Relaxed surfaces of Ta2C (P-3m1)

Miller indices refer to the conventional cell with roughly a = 3.1 Å, c = 4.9 Å. A slab's termination, or an adsorbate's site, needn't be the most stable one. Unless it was free, the lattice is the bulk crystal's, which may come from another functional.

A (01-11) slab (7 C and 14 Ta atoms), relaxed in r2SCAN:
21
Lattice="3.1103 0 0 -1.5551 5.6289 0 0 0 29.4688" pbc="T T F"
C 1.557 5.602 7.514
Ta 0.002 4.112 7.582
Ta 1.557 1.45 7.858
Ta 1.557 5.386 9.835
C 1.556 1.29 10.003
Ta 0.001 2.824 10.191
Ta 1.556 1.052 12.172
C 0.001 2.583 12.368
Ta 1.555 4.111 12.56
Ta 0.001 2.336 14.542
C 1.555 3.867 14.734
Ta -0.001 5.397 14.927
Ta 1.555 3.623 16.909
C -0.001 5.151 17.101
Ta -0.001 1.053 17.297
Ta -0.001 4.91 19.278
C -0.001 0.814 19.465
Ta 1.553 2.348 19.634
Ta -0.002 0.655 21.611
Ta -0.002 3.622 21.886
C 1.553 2.131 21.955

A (0001) slab (3 C and 6 Ta atoms), relaxed in r2SCAN:
9
Lattice="3.1103 0 0 -1.5551 2.6936 0 0 0 27.2905" pbc="T T F"
Ta 1.555 0.898 7.474
C 0 0 8.692
Ta 0 1.796 9.935
Ta 1.555 0.898 12.399
C 0 0 13.645
Ta 0 1.796 14.891
Ta 1.555 0.898 17.355
C 0 0 18.599
Ta 0 1.796 19.816

A (11-23) slab (10 C and 20 Ta atoms), relaxed in r2SCAN:
30
Lattice="5.3871 0 0 2.6936 6.7967 0 0 0 25.6201" pbc="T T F"
Ta 1.862 0.832 7.748
C 5.586 5.831 7.732
Ta 6.325 3.867 8.111
Ta 7.255 6.658 8.682
C 2.674 4.656 8.834
Ta 3.554 2.683 9.154
Ta 4.467 5.54 9.634
C 5.395 3.587 9.985
Ta 0.891 1.622 10.262
Ta 7.162 4.516 10.892
C 2.695 2.532 11.117
Ta 3.585 0.535 11.374
Ta 4.496 3.445 11.951
C 5.38 1.459 12.253
Ta 3.582 6.279 12.5
Ta 1.805 2.369 13.12
C 2.701 0.392 13.367
Ta 6.278 5.202 13.669
Ta 4.495 1.316 14.246
C 2.692 6.116 14.503
Ta 3.612 4.131 14.728
Ta 1.803 0.229 15.358
C 5.379 5.061 15.635
Ta 6.307 3.108 15.986
Ta 7.22 5.965 16.466
C 2.713 3.991 16.786
Ta 3.519 1.99 16.939
Ta 4.449 4.781 17.509
Ta 0.832 1.019 17.872
C 5.188 2.816 17.888

A (01-12) slab (9 C and 18 Ta atoms), relaxed in r2SCAN:
27
Lattice="3.1103 0 0 0 7.311 0 0 0 30.0999" pbc="T T F"
Ta 1.555 1.458 7.594
C 0 7.279 7.709
Ta 1.555 5.847 8.208
Ta 0 3.497 9.242
C 1.555 1.986 9.619
Ta 0 0.494 9.954
Ta 1.555 5.484 11.083
C 0 3.979 11.394
Ta 1.555 2.475 11.713
Ta 0 0.149 12.917
C 1.555 5.952 13.231
Ta 0 4.442 13.542
Ta 1.555 2.138 14.73
C 0 0.628 15.05
Ta 1.555 6.429 15.37
Ta 0 4.125 16.558
C 1.555 2.616 16.869
Ta 0 1.107 17.183
Ta 1.555 6.092 18.387
C 0 4.588 18.706
Ta 1.555 3.084 19.017
Ta 0 0.762 20.146
C 1.555 6.581 20.481
Ta 0 5.07 20.858
Ta 1.555 2.72 21.892
C 0 1.288 22.391
Ta 1.555 7.11 22.506

A (01-13) slab (10 C and 20 Ta atoms), relaxed in r2SCAN:
30
Lattice="3.1103 0 0 -1.5551 9.4724 0 0 0 28.7494" pbc="T T F"
Ta 1.555 1.37 7.599
C 1.555 9.409 8.007
Ta 0 8.108 8.763
Ta 0 3.733 8.902
C 1.555 2.337 9.483
Ta 0 0.92 10.087
Ta 1.555 6.026 10.229
C 0 4.603 10.858
Ta 1.555 3.186 11.458
Ta 0 8.316 11.655
C 1.555 6.891 12.249
Ta 0 5.47 12.845
Ta 0 1.138 13.082
C 0 9.186 13.666
Ta 1.555 7.76 14.261
Ta 1.555 3.448 14.488
C 0 2.022 15.083
Ta 1.555 0.597 15.667
Ta 0 5.738 15.904
C 1.555 4.317 16.501
Ta 0 2.892 17.094
Ta 1.555 8.022 17.292
C 0 6.605 17.891
Ta 1.555 5.182 18.52
Ta 1.555 0.816 18.663
C 1.555 8.871 19.267
Ta 0 7.475 19.847
Ta 0 3.1 19.987
C 1.555 1.799 20.743
Ta 0 0.365 21.15

A (12-33) slab (24 C and 48 Ta atoms), relaxed in r2SCAN:
72
Lattice="5.8397 0 0 1.6565 16.3744 0 0 0 25.2927" pbc="T T F"
C 5.83 0.373 7.454
Ta 1.779 1.19 7.983
Ta 4.787 2.01 7.963
Ta 2.721 9.279 8.118
Ta 5.578 10.077 8.15
C 0.791 3.001 8.252
C 1.632 11.056 8.281
Ta 2.655 3.923 8.869
Ta 5.622 4.79 8.868
Ta 3.486 12.015 8.911
Ta 6.464 12.877 8.87
C 1.646 5.797 9.103
C 2.488 13.9 9.093
Ta 7.252 15.79 9.312
Ta 6.42 7.652 9.545
Ta 3.493 6.748 9.688
Ta 4.324 14.864 9.675
C 1.636 0.42 9.956
C 2.481 8.622 10.108
Ta 3.564 1.411 10.498
Ta 0.602 2.302 10.461
Ta 1.426 10.472 10.518
Ta 4.376 9.603 10.63
C 2.486 3.304 10.924
C 3.3 11.486 10.995
Ta 1.417 5.18 11.331
Ta 2.235 13.371 11.32
Ta 4.369 4.286 11.411
Ta 5.196 12.443 11.444
C 4.138 14.346 11.737
C 3.312 6.171 11.772
Ta 3.067 16.238 12.055
Ta 2.256 8.045 12.163
Ta 6.04 15.338 12.201
Ta 5.209 7.16 12.27
C 3.307 0.847 12.574
C 4.147 9.033 12.719
Ta 2.246 2.72 13.023
Ta 5.198 1.835 13.13
Ta 3.071 10.917 13.092
Ta 6.044 10.016 13.238
C 4.142 3.709 13.521
C 4.973 11.909 13.555
Ta 3.915 13.811 13.849
Ta 3.085 5.594 13.882
Ta 6.037 4.7 13.962
Ta 6.876 12.884 13.973
C 5.811 14.769 14.297
C 4.969 6.576 14.368
Ta 3.078 0.277 14.662
Ta 1.013 7.578 14.832
Ta 3.891 8.469 14.795
Ta 1.846 15.782 14.775
C 4.974 1.258 15.184
C 5.818 9.46 15.337
Ta 3.961 3.132 15.605
Ta 4.787 11.391 15.618
Ta 1.035 2.228 15.747
Ta 1.859 10.465 15.981
C 5.809 4.083 16.189
C 6.623 12.354 16.199
Ta 1.833 5.09 16.425
Ta 4.799 5.957 16.423
Ta 2.647 13.378 16.423
Ta 5.625 14.239 16.382
C 0.823 6.879 17.04
C 1.639 15.199 17.012
Ta 3.533 16.177 17.143
Ta 4.733 0.601 17.175
Ta 2.668 7.87 17.329
Ta 5.675 8.69 17.31
C 1.625 9.507 17.838

A (11-22) slab (20 C and 40 Ta atoms), relaxed in r2SCAN:
60
Lattice="5.8397 0 0 0 10.7743 0 0 0 28.0621" pbc="T T F"
C 0.019 10.498 7.544
Ta 3.954 4.465 8.248
Ta 4.069 9.754 8.171
Ta 1.065 8.941 8.264
Ta 1.091 3.672 8.404
C 5.019 2.751 8.693
C 5.047 8.018 8.701
Ta 0.226 0.923 9.25
Ta 0.232 6.258 9.431
Ta 3.154 7.188 9.437
Ta 3.16 1.863 9.457
C 4.2 0.012 10.031
C 4.185 5.387 10.126
Ta 2.269 9.906 10.699
Ta 5.254 3.599 10.807
Ta 2.29 4.498 10.774
Ta 5.242 9.002 10.781
C 3.354 2.687 11.406
C 3.344 8.088 11.382
Ta 4.438 0.884 12.026
Ta 1.456 1.797 12.047
Ta 1.451 7.188 12.035
Ta 4.412 6.289 12.063
C 2.529 0.002 12.7
C 2.522 5.394 12.736
Ta 3.586 3.573 13.386
Ta 0.638 4.491 13.373
Ta 3.579 8.981 13.36
Ta 0.633 9.884 13.372
C 1.698 2.686 14.035
C 1.699 8.088 14.027
Ta 2.764 0.89 14.69
Ta 5.657 1.793 14.702
Ta 2.759 6.283 14.689
Ta 5.651 7.201 14.676
C 0.875 5.38 15.326
C 0.868 10.772 15.362
Ta 1.945 3.586 16.027
Ta 4.825 4.485 15.999
Ta 1.941 8.977 16.015
Ta 4.799 9.89 16.037
C 0.053 2.686 16.68
C 0.043 8.087 16.656
Ta 3.994 1.772 17.281
Ta 1.107 6.276 17.288
Ta 3.983 7.175 17.255
Ta 1.128 0.868 17.363
C 5.051 5.387 17.936
C 5.037 10.763 18.031
Ta 0.243 3.586 18.625
Ta 3.165 4.516 18.632
Ta 0.237 8.912 18.605
Ta 3.171 9.852 18.812
C 4.189 2.756 19.361
C 4.218 8.023 19.369
Ta 2.305 7.103 19.659
Ta 2.332 1.834 19.798
Ta 5.283 6.309 19.814
Ta 5.168 1.02 19.891
C 3.378 0.276 20.519

A (11-20) slab (20 C and 40 Ta atoms), relaxed in r2SCAN:
60
Lattice="7.311 0 0 0.6281 7.2839 0 0 0 30.4513" pbc="T T F"
C 1.985 1.821 7.513
Ta 2.395 3.881 7.605
Ta 2.203 7.045 7.605
C 3.949 3.66 8.928
C 0.649 7.266 8.928
Ta 3.473 1.531 9.078
Ta 0.497 2.111 9.078
Ta 7.599 5.142 9.092
Ta 4.31 5.784 9.092
Ta 5.819 0.299 10.446
Ta 5.462 3.343 10.446
C 5.954 5.463 10.498
C 1.985 1.821 10.592
Ta 2.435 3.954 10.612
Ta 2.163 6.971 10.612
C 7.293 0.004 12.109
Ta 3.505 1.501 12.136
Ta 0.465 2.141 12.136
C 3.988 3.638 12.109
Ta 7.441 5.16 12.107
Ta 4.467 5.766 12.107
Ta 5.804 0.317 13.657
C 1.985 1.821 13.673
Ta 5.476 3.325 13.657
Ta 2.456 3.965 13.675
C 5.954 5.463 13.676
Ta 2.142 6.961 13.675
Ta 3.496 1.505 15.226
Ta 0.473 2.137 15.226
C 3.974 3.643 15.226
Ta 7.46 5.149 15.226
Ta 4.449 5.777 15.226
C 7.934 7.283 15.226
Ta 5.804 0.317 16.794
C 1.985 1.821 16.778
Ta 5.476 3.325 16.794
Ta 2.456 3.965 16.777
C 5.954 5.463 16.775
Ta 2.142 6.961 16.777
C 7.293 0.004 18.342
Ta 3.505 1.501 18.316
Ta 0.465 2.141 18.316
C 3.988 3.638 18.342
Ta 7.441 5.16 18.344
Ta 4.467 5.766 18.344
Ta 2.435 3.954 19.839
Ta 2.163 6.971 19.839
C 1.985 1.821 19.86
Ta 5.819 0.299 20.005
Ta 5.462 3.343 20.005
C 5.954 5.463 19.953
Ta 3.473 1.531 21.373
Ta 0.497 2.111 21.373
Ta 7.599 5.142 21.359
Ta 4.31 5.784 21.359
C 3.949 3.66 21.523
C 0.649 7.266 21.523
Ta 2.395 3.881 22.846
Ta 2.203 7.045 22.846
C 1.985 1.821 22.938

A (11-22) slab (10 C and 20 Ta atoms), relaxed in r2SCAN with the first 12 atoms held:
30
Lattice="5.3871 0 0 0 5.8397 0 0 0 27.4131" pbc="T T F"
C 2.694 3.355 11.399
Ta 3.591 1.466 12.048
Ta 4.489 4.415 12.066
C 0 2.527 12.715
Ta 0.898 0.638 13.364
Ta 1.796 3.587 13.382
C 2.694 1.698 14.031
Ta 4.489 2.759 14.698
Ta 3.591 5.65 14.68
C 0 0.87 15.347
Ta 1.796 1.93 16.014
Ta 0.898 4.821 15.996
C 0.277 5.831 7.556
Ta 1.004 4.05 8.19
Ta 1.819 1.062 8.285
C 2.712 5.035 8.754
Ta 4.517 0.242 9.294
Ta 3.562 3.159 9.473
C 0.001 4.205 10.063
Ta 0.881 2.274 10.727
Ta 1.786 5.252 10.82
C 2.687 0.04 16.661
Ta 4.494 1.103 17.312
Ta 3.613 3.983 17.272
C 0.003 5.047 17.948
Ta 1.814 0.233 18.635
Ta 0.904 3.175 18.666
C 2.691 4.199 19.379
Ta 3.629 2.305 19.667
Ta 4.419 5.286 19.815

A (10-10) slab (6 C and 12 Ta atoms), relaxed in r2SCAN:
18
Lattice="3.1103 0 0 0 4.9426 0 0 0 30.1635" pbc="T T F"
Ta 0 3.566 7.677
C 1.555 4.844 8.255
Ta 0 1.123 9.16
Ta 1.555 3.612 10.19
C 0 4.913 11.035
Ta 1.555 1.225 11.902
Ta 0 3.671 12.855
C 1.555 4.933 13.732
Ta 0 1.248 14.61
Ta 1.555 3.695 15.554
C 0 0.009 16.431
Ta 1.555 1.272 17.308
Ta 0 3.717 18.261
C 1.555 0.03 19.129
Ta 0 1.331 19.974
Ta 1.555 3.819 21.004
C 0 0.099 21.908
Ta 1.555 1.376 22.486

A (12-33) slab (12 C and 24 Ta atoms), relaxed in r2SCAN with the first 14 atoms held:
36
Lattice="5.8397 0 0 0.8283 8.1872 0 0 0 24.9229" pbc="T T F"
Ta 3.545 1.414 10.544
C 2.485 3.293 10.914
Ta 1.425 5.173 11.284
Ta 4.373 4.284 11.41
C 3.313 6.163 11.78
Ta 2.253 8.043 12.15
Ta 5.202 7.154 12.277
C 3.313 0.846 12.646
Ta 2.253 2.726 13.016
Ta 5.202 1.837 13.143
C 4.141 3.717 13.512
Ta 3.081 5.596 13.882
Ta 6.03 4.707 14.009
C 4.97 6.587 14.378
C 5.831 0.345 7.498
Ta 1.781 1.158 8.016
Ta 4.786 1.981 7.99
C 0.795 2.966 8.263
Ta 2.663 3.891 8.862
Ta 5.627 4.763 8.858
C 1.668 5.751 9.101
Ta 6.421 7.618 9.379
Ta 3.501 6.71 9.719
C 1.632 0.424 10.017
Ta 0.594 2.291 10.485
Ta 3.08 0.285 14.726
Ta 1.016 7.599 14.829
C 4.978 1.279 15.222
Ta 3.957 3.165 15.63
Ta 1.03 2.263 15.775
C 5.801 4.117 16.226
Ta 4.794 6.023 16.431
Ta 1.811 5.168 16.472
C 0.8 6.987 17.058
Ta 4.726 0.588 17.213
Ta 2.688 7.983 17.187

A (13-41) slab (14 C and 28 Ta atoms), relaxed in r2SCAN:
42
Lattice="5.8397 0 0 -0.0419 9.5991 0 0 0 25.1132" pbc="T T F"
C 3.475 5.12 7.737
Ta 3.091 7.131 7.734
Ta 3.603 3.065 8.138
Ta 4.747 0.197 8.351
C 4.968 7.658 8.408
Ta 5.233 5.528 8.861
Ta 0.491 2.726 9.026
C 0.742 0.576 9.175
Ta 0.923 8.025 9.527
Ta 2.243 5.208 9.625
C 2.447 3.047 9.931
Ta 2.636 0.892 10.183
Ta 3.863 7.729 10.438
C 4.141 5.571 10.725
Ta 4.355 3.411 10.996
Ta 5.569 0.664 11.215
C 5.784 8.107 11.46
Ta 0.208 5.947 11.749
Ta 1.454 3.181 11.889
C 1.655 1.021 12.169
Ta 1.843 8.468 12.485
Ta 3.084 5.688 12.629
C 3.315 3.535 12.945
Ta 3.516 1.375 13.224
Ta 4.72 8.209 13.364
C 4.983 6.049 13.653
Ta 5.24 3.892 13.898
Ta 0.615 1.146 14.117
C 0.786 8.585 14.388
Ta 1.065 6.427 14.675
Ta 2.334 3.665 14.93
C 2.522 1.51 15.182
Ta 2.684 8.948 15.488
Ta 4.004 6.131 15.586
C 4.227 3.981 15.938
Ta 4.478 1.831 16.087
Ta 5.535 8.628 16.252
C 5.8 6.498 16.706
Ta 0.223 4.359 16.762
Ta 1.367 1.492 16.975
Ta 1.836 7.025 17.379
C 1.453 9.036 17.376
